Relaxed surfaces of Na4Mg2Cu6As4S13 (I-42m)

Miller indices refer to the conventional cell with roughly a = 10.9 Å, c = 11.2 Å. A slab's termination, or an adsorbate's site, needn't be the most stable one. Unless it was free, the lattice is the bulk crystal's, which may come from another functional.

A (101) slab (8 As, 12 Cu, 4 Mg, 8 Na and 26 S atoms), relaxed in r2SCAN with the first 22 atoms held:
58
Lattice="9.4211 0 0 3.4635 8.7614 0 0 0 28.9367" pbc="T T F"
S 9.451 2.069 11.66
As 10.586 4.078 11.741
Cu 7.228 2.183 11.785
S 5.958 4.051 11.785
Cu 4.688 5.919 11.785
As 7.695 8.518 11.829
S 6.517 0.074 11.911
Cu 4.605 3.131 13.302
Cu 7.228 4.915 13.441
S 3.685 1.113 13.489
S 9.451 5.079 13.485
S 3.717 6.885 13.545
Mg 10.668 7.254 13.728
Na 1.028 0.699 13.758
S 3.685 3.899 15.179
S 6.517 5.778 15.37
As 4.231 5.998 15.613
As 7.276 1.662 15.726
Na 10.449 3.852 15.67
Na 7.424 8.301 15.67
S 10.103 8.217 15.969
S 9.428 1.398 16.161
S 10.458 8.552 7.447
S 9.884 1.526 7.703
Na 10.494 4.204 7.757
As 4.654 6.22 7.998
Na 7.778 8.242 8.006
S 6.814 5.701 8.146
As 7.77 1.579 8.288
S 3.686 4.277 8.452
Mg 1.335 0.89 9.934
Na 11.041 7.263 9.897
S 3.776 1.183 10.079
S 9.468 5.09 10.098
S 4.307 7.261 10.067
Cu 7.264 4.866 10.153
Cu 4.424 3.312 10.302
Na 3.875 2.78 17.602
Mg 7.13 4.873 17.602
S 6.548 2.491 17.735
S 9.573 5.198 17.924
Cu 10.576 7.174 17.898
Cu 0.542 0.308 18.02
S 2.755 0.338 18.045
S 11.726 8.444 19.371
S 5.871 5.948 19.465
Cu 3.631 6.203 19.618
Cu 6.788 1.509 19.681
As 7.145 7.857 19.683
As 9.974 3.91 19.829
S 2.849 4.087 19.785
Cu 4.094 8.533 20.541
Cu 10.793 6.932 20.57
Mg 3.748 2.111 20.997
S 9.588 5.362 21.451
S 6.031 8.741 21.481
S 5.974 2.031 21.622
Na 6.904 4.531 21.671
